Relaxed structures: P42/mnm FeGa3(001) on P63/mmc YCuO2(11-22)

2 cells of FeGa3(001) on 1 of YCuO2(11-22), with [100] along [1-100]; the film is strained by −1.2% and −3.7% in the plane and +2.9% along its normal. The learned potential PET-MAD placed the film on the substrate, for up to three pairs of terminations. DFT then relaxed up to 6 Å on each side of the interface, with the rest of the substrate held and the rest of the film rigid, and the same atoms of each slab alone.

The interface (22 Cu, 28 Fe, 84 Ga, 44 O and 22 Y atoms), relaxed in r2SCAN+rVV10:
200
Lattice="6.0948 0 0 0 11.8803 0 0 0 56" pbc="T T F"
O 0.979 6.693 6.914
Cu 1.133 8.359 7.496
O 1.173 10.129 7.887
Y 5.937 5.588 8.145
Y 3.039 11.124 8.225
O 4.909 0.304 8.528
O 3.962 6.238 8.498
Cu 3.879 7.962 8.938
Cu 4.952 2.003 9.074
O 5.035 3.776 9.43
O 4.029 9.686 9.456
Y 6.091 10.678 9.661
Y 3.103 4.872 9.891
O 1.004 5.669 10.052
O 2.049 11.663 10.075
Cu 2.096 1.5 10.625
Cu 1.038 7.432 10.561
O 2.066 3.236 11.116
O 1.016 9.149 11.139
Y 0.016 4.115 11.42
Y 3.045 10.121 11.474
O 4.107 5.165 11.786
O 5.08 11.089 11.751
Cu 5.071 0.938 12.279
Cu 4.087 6.889 12.318
O 5.079 2.67 12.822
O 4.063 8.61 12.822
Y 3.047 3.648 13.125
Y 0 9.588 13.125
O 1.016 4.626 13.428
O 2.032 10.566 13.428
Cu 2.032 0.417 13.965
Cu 1.016 6.357 13.965
O 2.032 2.148 14.502
O 1.016 8.089 14.502
Y 0 3.127 14.805
Y 3.047 9.067 14.805
O 4.063 4.105 15.109
O 5.079 10.045 15.109
Cu 4.063 5.836 15.646
Cu 5.079 11.776 15.646
O 5.079 1.627 16.182
O 4.063 7.568 16.182
Y 3.047 2.606 16.486
Y 0 8.546 16.486
O 1.016 3.584 16.789
O 2.032 9.524 16.789
Cu 1.016 5.315 17.326
Cu 2.032 11.255 17.326
O 2.032 1.106 17.863
O 1.016 7.046 17.863
Y 0 2.085 18.166
Y 3.047 8.025 18.166
O 4.063 3.063 18.47
O 5.079 9.003 18.47
Cu 4.063 4.794 19.007
Cu 5.079 10.734 19.007
O 5.079 0.585 19.544
O 4.063 6.525 19.544
Y 3.047 1.563 19.847
Y 0 7.503 19.847
O 1.017 2.547 20.158
O 2.036 8.452 20.163
Cu 2.07 10.174 20.703
Cu 0.981 4.253 20.788
O 2.096 0.034 21.178
O 0.952 6.005 21.262
Y 0.036 0.961 21.481
Y 3.02 6.925 21.528
O 4.122 2.025 21.804
O 5.025 8.009 21.809
Cu 4.067 3.739 22.392
Cu 5.11 9.727 22.397
O 4.044 5.453 22.992
O 5.168 11.444 23.001
Y 3.122 0.486 23.184
Y 6.02 6.604 23.297
O 1.129 1.568 23.351
O 2.02 7.443 23.507
Cu 1.164 3.348 23.557
Cu 1.953 9.222 23.838
O 1.063 4.977 24.339
O 1.853 10.959 24.296
Y 0.119 0.346 24.884
Y 2.998 5.996 24.888
O 4.774 7.24 25.029
O 4.162 1.28 25.081
Ga 0.788 3.919 26.033
Ga 4.436 2.868 26.114
Ga 4.797 8.736 26.138
Ga 1.194 9.779 26.261
Cu 3.22 11.791 26.284
Ga 2.06 1.843 27.377
Ga 2.066 7.669 27.5
Fe 2.968 4.04 27.599
Ga 5.127 5.128 27.598
Ga 5.162 10.921 27.583
Fe 3.163 9.694 27.66
Fe 1.359 5.486 27.797
Fe 1.22 11.653 27.776
Ga 1.198 9.78 29.244
Ga 3.117 11.701 29.191
Ga 1.123 3.767 29.329
Ga 3.141 5.771 29.345
Ga 0.08 0.917 29.422
Ga 4.205 2.755 29.374
Ga 0.135 6.824 29.439
Ga 4.28 8.667 29.401
Ga 5.195 10.732 30.949
Fe 4.238 0.911 30.989
Ga 2.144 1.779 31.014
Fe 0.056 2.741 31.039
Fe 4.256 6.83 31.026
Ga 2.178 7.809 31.024
Fe 0.074 8.671 31.016
Ga 5.199 4.783 31.053
Ga 0.071 0.896 32.598
Ga 4.239 2.75 32.585
Ga 0.071 6.836 32.598
Ga 4.239 8.69 32.585
Ga 1.201 3.867 32.749
Ga 1.201 9.807 32.749
Ga 3.127 5.71 32.76
Ga 3.127 11.65 32.76
Ga 2.165 1.817 34.33
Fe 3.116 3.868 34.34
Ga 5.215 4.773 34.336
Fe 1.207 5.706 34.335
Ga 2.165 7.757 34.33
Fe 3.116 9.808 34.34
Ga 5.215 10.713 34.336
Fe 1.207 11.646 34.335
Ga 1.205 3.859 35.918
Ga 3.129 5.713 35.913
Ga 1.205 9.799 35.918
Ga 3.129 11.653 35.913
Ga 0.077 0.896 36.075
Ga 4.243 2.741 36.085
Ga 0.077 6.836 36.075
Ga 4.243 8.681 36.085
Fe 4.254 0.898 37.662
Ga 2.16 1.818 37.659
Fe 0.068 2.737 37.657
Ga 5.209 4.789 37.655
Fe 4.254 6.838 37.662
Ga 2.16 7.759 37.659
Fe 0.068 8.677 37.657
Ga 5.209 10.729 37.655
Ga 0.071 0.896 39.243
Ga 4.239 2.75 39.23
Ga 0.071 6.836 39.243
Ga 4.239 8.69 39.23
Ga 1.201 3.867 39.394
Ga 3.127 5.71 39.405
Ga 1.201 9.807 39.394
Ga 3.127 11.65 39.405
Ga 2.165 1.817 40.975
Fe 3.116 3.868 40.985
Ga 5.215 4.773 40.981
Fe 1.207 5.706 40.98
Ga 2.165 7.757 40.975
Fe 3.116 9.808 40.985
Ga 5.215 10.713 40.981
Fe 1.207 11.646 40.98
Ga 1.205 3.859 42.563
Ga 3.129 5.713 42.558
Ga 1.205 9.799 42.563
Ga 3.129 11.653 42.558
Ga 0.077 0.896 42.72
Ga 4.243 2.741 42.731
Ga 0.077 6.836 42.72
Ga 4.243 8.681 42.731
Fe 4.265 0.911 44.3
Ga 2.16 1.808 44.317
Fe 0.059 2.723 44.31
Ga 5.23 4.795 44.31
Fe 4.265 6.851 44.3
Ga 2.16 7.748 44.317
Fe 0.059 8.663 44.31
Ga 5.23 10.735 44.31
Ga 0.091 0.872 45.934
Ga 4.247 2.788 45.915
Ga 0.091 6.812 45.934
Ga 4.247 8.728 45.915
Ga 3.136 5.719 46.007
Ga 3.136 11.659 46.007
Ga 1.157 3.777 46.064
Ga 1.157 9.718 46.064
Fe 3.011 3.954 47.55
Fe 3.011 9.894 47.55
Fe 1.227 5.654 47.653
Fe 1.227 11.594 47.653
Ga 2.69 1.663 47.882
Ga 5.127 4.789 47.891
Ga 2.69 7.603 47.882
Ga 5.127 10.729 47.891
Ga 0.263 1.402 48.899
Ga 0.263 7.342 48.899
Ga 1.22 3.756 49.094
Ga 1.22 9.696 49.094

The strained slab of P42/mnm FeGa3(001) alone (28 Fe and 84 Ga atoms), relaxed in r2SCAN+rVV10:
112
Lattice="6.0948 0 0 0 11.8803 0 0 0 36" pbc="T T F"
Ga 1.11 3.86 6.607
Ga 1.11 9.8 6.607
Ga 4.837 2.948 6.713
Ga 4.838 8.887 6.714
Ga 2.219 1.742 7.771
Ga 2.219 7.682 7.771
Ga 5.131 5.248 7.881
Ga 5.131 11.189 7.88
Fe 3.102 3.892 7.956
Fe 3.102 9.832 7.956
Fe 1.294 5.62 8.142
Fe 1.294 11.56 8.142
Ga 1.155 3.844 9.631
Ga 3.164 5.778 9.564
Ga 1.155 9.784 9.631
Ga 3.164 11.719 9.564
Ga 4.256 2.778 9.738
Ga 4.256 8.718 9.738
Ga 0.123 0.921 9.762
Ga 0.122 6.861 9.763
Fe 4.263 0.923 11.345
Ga 2.172 1.823 11.341
Fe 0.082 2.759 11.347
Ga 5.199 4.809 11.332
Fe 4.263 6.863 11.345
Ga 2.172 7.763 11.341
Fe 0.082 8.699 11.347
Ga 5.199 10.75 11.332
Ga 0.08 0.913 12.927
Ga 4.248 2.767 12.914
Ga 0.08 6.853 12.927
Ga 4.248 8.707 12.914
Ga 1.21 3.884 13.078
Ga 3.136 5.727 13.089
Ga 1.21 9.824 13.078
Ga 3.136 11.667 13.089
Ga 2.174 1.834 14.659
Fe 3.125 3.885 14.668
Ga 5.224 4.79 14.665
Fe 1.217 5.723 14.664
Ga 2.174 7.774 14.659
Fe 3.125 9.825 14.668
Ga 5.224 10.731 14.665
Fe 1.217 11.663 14.664
Ga 1.215 3.876 16.247
Ga 3.139 5.73 16.242
Ga 1.215 9.816 16.247
Ga 3.139 11.671 16.242
Ga 0.087 0.913 16.404
Ga 4.252 2.758 16.414
Ga 0.087 6.853 16.404
Ga 4.252 8.698 16.414
Fe 4.263 0.915 17.991
Ga 2.17 1.835 17.988
Fe 0.078 2.753 17.986
Ga 5.218 4.806 17.984
Fe 4.263 6.855 17.991
Ga 2.17 7.776 17.988
Fe 0.078 8.694 17.986
Ga 5.218 10.746 17.984
Ga 0.08 0.913 19.572
Ga 4.248 2.767 19.559
Ga 0.08 6.853 19.572
Ga 4.248 8.707 19.559
Ga 1.21 3.884 19.723
Ga 3.136 5.727 19.734
Ga 1.21 9.824 19.723
Ga 3.136 11.667 19.734
Ga 2.174 1.834 21.304
Fe 3.125 3.885 21.314
Ga 5.224 4.79 21.31
Fe 1.217 5.723 21.309
Ga 2.174 7.774 21.304
Fe 3.125 9.825 21.314
Ga 5.224 10.731 21.31
Fe 1.217 11.663 21.309
Ga 1.215 3.876 22.892
Ga 3.139 5.73 22.887
Ga 1.215 9.816 22.892
Ga 3.139 11.671 22.887
Ga 0.087 0.913 23.049
Ga 0.087 6.853 23.049
Ga 4.252 2.758 23.059
Ga 4.252 8.698 23.059
Fe 4.275 0.928 24.628
Ga 2.169 1.825 24.646
Fe 0.068 2.74 24.639
Ga 5.239 4.812 24.639
Fe 4.275 6.868 24.628
Ga 2.169 7.765 24.646
Fe 0.068 8.68 24.639
Ga 5.239 10.752 24.639
Ga 4.257 2.805 26.244
Ga 4.257 8.745 26.244
Ga 0.1 0.889 26.263
Ga 3.146 5.736 26.336
Ga 0.1 6.83 26.263
Ga 3.146 11.676 26.336
Ga 1.166 3.794 26.393
Ga 1.166 9.735 26.393
Fe 3.021 3.971 27.879
Fe 3.021 9.911 27.879
Fe 1.236 5.671 27.982
Fe 1.236 11.611 27.982
Ga 2.699 1.68 28.211
Ga 5.136 4.806 28.22
Ga 2.699 7.62 28.211
Ga 5.136 10.746 28.22
Ga 0.272 1.419 29.228
Ga 0.272 7.359 29.228
Ga 1.229 3.773 29.423
Ga 1.229 9.713 29.423

The interface (22 Cu, 28 Fe, 84 Ga, 44 O and 22 Y atoms), relaxed in r2SCAN+rVV10:
200
Lattice="6.0948 0 0 0 11.8803 0 0 0 56" pbc="T T F"
O 0.979 6.693 6.824
Cu 1.133 8.359 7.406
O 1.173 10.129 7.797
Y 5.937 5.588 8.055
Y 3.039 11.124 8.136
O 4.909 0.304 8.439
O 3.962 6.238 8.409
Cu 3.879 7.962 8.848
Cu 4.952 2.003 8.985
O 5.035 3.776 9.341
O 4.029 9.686 9.366
Y 6.091 10.678 9.572
Y 3.103 4.872 9.802
O 1.004 5.669 9.962
O 2.049 11.663 9.986
Cu 2.096 1.5 10.536
Cu 1.038 7.432 10.471
O 2.066 3.236 11.026
O 1.016 9.149 11.049
Y 0.016 4.115 11.33
Y 3.045 10.121 11.384
O 4.107 5.165 11.696
O 5.08 11.089 11.662
Cu 5.071 0.938 12.189
Cu 4.087 6.889 12.228
O 5.079 2.67 12.732
O 4.063 8.61 12.732
Y 3.047 3.648 13.035
Y 0 9.588 13.035
O 1.016 4.626 13.339
O 2.032 10.566 13.339
Cu 2.032 0.417 13.876
Cu 1.016 6.357 13.876
O 2.032 2.148 14.412
O 1.016 8.089 14.412
Y 0 3.127 14.716
Y 3.047 9.067 14.716
O 4.063 4.105 15.019
O 5.079 10.045 15.019
Cu 4.063 5.836 15.556
Cu 5.079 11.776 15.556
O 5.079 1.627 16.093
O 4.063 7.568 16.093
Y 3.047 2.606 16.396
Y 0 8.546 16.396
O 1.016 3.584 16.7
O 2.032 9.524 16.7
Cu 1.016 5.315 17.236
Cu 2.032 11.255 17.236
O 2.032 1.106 17.773
O 1.016 7.046 17.773
Y 0 2.085 18.077
Y 3.047 8.025 18.077
O 4.063 3.063 18.38
O 5.079 9.003 18.38
Cu 4.063 4.794 18.917
Cu 5.079 10.734 18.917
O 5.079 0.585 19.454
O 4.063 6.525 19.454
Y 3.047 1.563 19.757
Y 0 7.503 19.757
O 0.986 2.514 20.087
O 2.054 8.497 20.08
Cu 1.058 4.253 20.547
Cu 2.029 10.222 20.625
O 1.112 5.99 21.04
O 1.98 0.07 21.169
Y 3.122 7 21.438
Y 6.018 1.014 21.48
O 3.996 1.975 21.743
O 5.162 7.955 21.761
Cu 4.062 3.691 22.275
Cu 4.982 9.663 22.369
O 4.176 5.417 22.777
O 4.888 11.404 22.915
Y 0.146 6.352 23.024
Y 2.868 0.555 23.169
O 2.206 7.294 23.445
O 0.808 1.467 23.475
Cu 2.118 9.041 23.963
Cu 1.093 3.18 24.176
O 1.873 10.799 24.237
O 1.142 5.016 24.562
Y 3.274 5.727 24.76
Y 6.068 11.567 24.786
O 5.21 6.981 24.867
Cu 4.866 8.66 25.615
Ga 3.06 2.567 25.721
Ga 0.451 6.211 26.144
O 4.853 10.399 26.261
Ga 2.24 8.144 26.533
Ga 1.141 1.359 27
Ga 4.545 1.556 27.503
Ga 1.707 10.573 27.544
Ga 1.489 4.152 27.602
Fe 3.774 9.526 27.727
Fe 5.628 11.402 27.741
Fe 3.823 3.768 27.787
Ga 4.685 7.369 27.821
Fe 5.441 5.183 27.931
Ga 5.741 9.492 29.264
Ga 3.678 11.454 29.268
Ga 5.663 3.423 29.44
Ga 3.559 5.437 29.425
Ga 2.568 2.448 29.509
Ga 0.647 0.578 29.598
Ga 0.625 6.462 29.583
Ga 2.582 8.428 29.554
Fe 2.593 0.595 31.132
Ga 4.657 7.487 31.137
Fe 0.656 8.392 31.114
Ga 1.619 10.441 31.119
Ga 4.671 1.491 31.154
Fe 0.663 2.429 31.199
Ga 1.627 4.474 31.171
Fe 2.556 6.55 31.155
Ga 0.658 0.601 32.73
Ga 2.585 2.455 32.717
Ga 0.658 6.541 32.73
Ga 2.585 8.395 32.717
Ga 5.622 3.572 32.881
Ga 3.697 5.414 32.892
Ga 5.622 9.512 32.881
Ga 3.697 11.355 32.892
Ga 4.659 1.521 34.462
Fe 3.707 3.573 34.472
Ga 1.609 4.478 34.468
Fe 5.616 5.41 34.467
Ga 4.659 7.461 34.462
Fe 3.707 9.513 34.472
Ga 1.609 10.418 34.468
Fe 5.616 11.351 34.467
Ga 3.694 5.418 36.045
Ga 3.694 11.358 36.045
Ga 5.618 3.563 36.051
Ga 5.618 9.504 36.051
Ga 0.651 0.601 36.207
Ga 2.58 2.446 36.218
Ga 0.651 6.541 36.207
Ga 2.58 8.386 36.218
Fe 2.569 0.602 37.794
Ga 4.663 1.523 37.791
Fe 0.66 2.441 37.789
Ga 1.614 4.493 37.788
Fe 2.569 6.543 37.794
Ga 4.663 7.463 37.791
Fe 0.66 8.381 37.789
Ga 1.614 10.433 37.788
Ga 0.658 0.601 39.375
Ga 2.585 2.455 39.362
Ga 0.658 6.541 39.375
Ga 2.585 8.395 39.362
Ga 5.622 3.572 39.526
Ga 3.697 5.414 39.537
Ga 5.622 9.512 39.526
Ga 3.697 11.355 39.537
Ga 4.659 1.521 41.107
Fe 3.707 3.573 41.117
Ga 1.609 4.478 41.113
Fe 5.616 5.41 41.112
Ga 4.659 7.461 41.107
Fe 3.707 9.513 41.117
Ga 1.609 10.418 41.113
Fe 5.616 11.351 41.112
Ga 5.618 3.563 42.696
Ga 3.694 5.418 42.69
Ga 5.618 9.504 42.696
Ga 3.694 11.358 42.69
Ga 0.651 0.601 42.852
Ga 2.58 2.446 42.863
Ga 0.651 6.541 42.852
Ga 2.58 8.386 42.863
Fe 2.56 0.617 44.441
Ga 4.664 1.52 44.433
Fe 0.668 2.428 44.439
Ga 1.616 4.491 44.439
Fe 2.56 6.557 44.441
Ga 4.664 7.46 44.433
Fe 0.668 8.368 44.439
Ga 1.616 10.431 44.439
Ga 2.6 2.47 46.049
Ga 2.6 8.41 46.049
Ga 0.635 0.574 46.051
Ga 0.635 6.514 46.051
Ga 5.669 3.491 46.194
Ga 3.649 5.493 46.203
Ga 5.669 9.432 46.194
Ga 3.649 11.433 46.203
Fe 3.801 3.667 47.738
Fe 5.524 5.31 47.736
Fe 3.801 9.607 47.738
Fe 5.524 11.25 47.736
Ga 1.613 4.485 47.928
Ga 1.613 10.425 47.928
Ga 4.666 1.519 47.996
Ga 4.666 7.459 47.996
Ga 0.736 0.66 49.183
Ga 2.506 2.382 49.191
Ga 0.736 6.601 49.183
Ga 2.506 8.322 49.191

The strained slab of P42/mnm FeGa3(001) alone (28 Fe and 84 Ga atoms), relaxed in r2SCAN+rVV10:
112
Lattice="6.0948 0 0 0 11.8803 0 0 0 35.84" pbc="T T F"
Ga 0.754 0.628 6.57
Ga 2.527 2.304 6.568
Ga 0.754 6.568 6.57
Ga 2.527 8.244 6.568
Ga 4.688 1.471 7.675
Ga 1.635 4.433 7.717
Ga 4.688 7.411 7.675
Ga 1.634 10.373 7.716
Fe 3.832 3.628 7.992
Fe 5.536 5.25 7.991
Fe 3.832 9.569 7.991
Fe 5.536 11.19 7.991
Ga 5.718 3.414 9.487
Ga 3.647 5.467 9.484
Ga 5.718 9.354 9.487
Ga 3.647 11.407 9.484
Ga 0.658 0.519 9.68
Ga 2.615 2.42 9.68
Ga 0.658 6.46 9.68
Ga 2.615 8.36 9.68
Fe 2.59 0.556 11.274
Ga 4.686 1.464 11.286
Fe 0.683 2.385 11.274
Ga 1.635 4.442 11.275
Fe 2.59 6.496 11.274
Ga 4.686 7.404 11.286
Fe 0.683 8.325 11.274
Ga 1.635 10.382 11.275
Ga 2.604 2.402 12.845
Ga 2.604 8.342 12.845
Ga 0.677 0.548 12.857
Ga 0.677 6.488 12.857
Ga 5.642 3.519 13.009
Ga 3.716 5.362 13.02
Ga 5.642 9.459 13.009
Ga 3.716 11.302 13.02
Ga 4.678 1.468 14.589
Fe 3.727 3.52 14.599
Ga 1.628 4.425 14.595
Fe 5.636 5.358 14.595
Ga 4.678 7.409 14.589
Fe 3.727 9.46 14.599
Ga 1.628 10.365 14.595
Fe 5.636 11.298 14.595
Ga 5.637 3.511 16.178
Ga 3.714 5.365 16.172
Ga 5.637 9.451 16.178
Ga 3.714 11.306 16.172
Ga 0.671 0.548 16.334
Ga 2.6 2.393 16.345
Ga 0.671 6.488 16.334
Ga 2.6 8.333 16.345
Fe 2.589 0.55 17.921
Ga 4.683 1.47 17.918
Fe 0.68 2.389 17.916
Ga 1.634 4.441 17.915
Fe 2.589 6.49 17.921
Ga 4.683 7.41 17.918
Fe 0.68 8.329 17.916
Ga 1.634 10.381 17.915
Ga 0.677 0.548 19.503
Ga 2.604 2.402 19.49
Ga 0.677 6.488 19.503
Ga 2.604 8.342 19.49
Ga 5.642 3.519 19.654
Ga 3.716 5.362 19.665
Ga 5.642 9.459 19.654
Ga 3.716 11.302 19.665
Ga 4.678 1.468 21.234
Fe 3.727 3.52 21.244
Ga 1.628 4.425 21.24
Fe 5.636 5.358 21.24
Ga 4.678 7.409 21.234
Fe 3.727 9.46 21.244
Ga 1.628 10.365 21.24
Fe 5.636 11.298 21.24
Ga 5.637 3.511 22.823
Ga 3.714 5.365 22.817
Ga 5.637 9.451 22.823
Ga 3.714 11.306 22.817
Ga 0.671 0.548 22.98
Ga 2.6 2.393 22.99
Ga 0.671 6.488 22.98
Ga 2.6 8.333 22.99
Fe 2.579 0.564 24.569
Ga 4.684 1.467 24.56
Fe 0.688 2.375 24.567
Ga 1.636 4.438 24.567
Fe 2.579 6.505 24.569
Ga 4.684 7.407 24.56
Fe 0.688 8.315 24.567
Ga 1.636 10.378 24.567
Ga 0.654 0.521 26.178
Ga 2.62 2.417 26.176
Ga 0.654 6.461 26.178
Ga 2.62 8.357 26.176
Ga 5.689 3.439 26.322
Ga 3.668 5.44 26.33
Ga 5.689 9.379 26.322
Ga 3.668 11.381 26.33
Fe 3.82 3.614 27.866
Fe 5.543 5.257 27.863
Fe 3.82 9.554 27.866
Fe 5.543 11.197 27.863
Ga 4.685 1.466 28.123
Ga 1.633 4.433 28.056
Ga 4.685 7.406 28.123
Ga 1.633 10.373 28.056
Ga 0.756 0.608 29.31
Ga 2.525 2.329 29.318
Ga 0.756 6.548 29.31
Ga 2.525 8.269 29.318
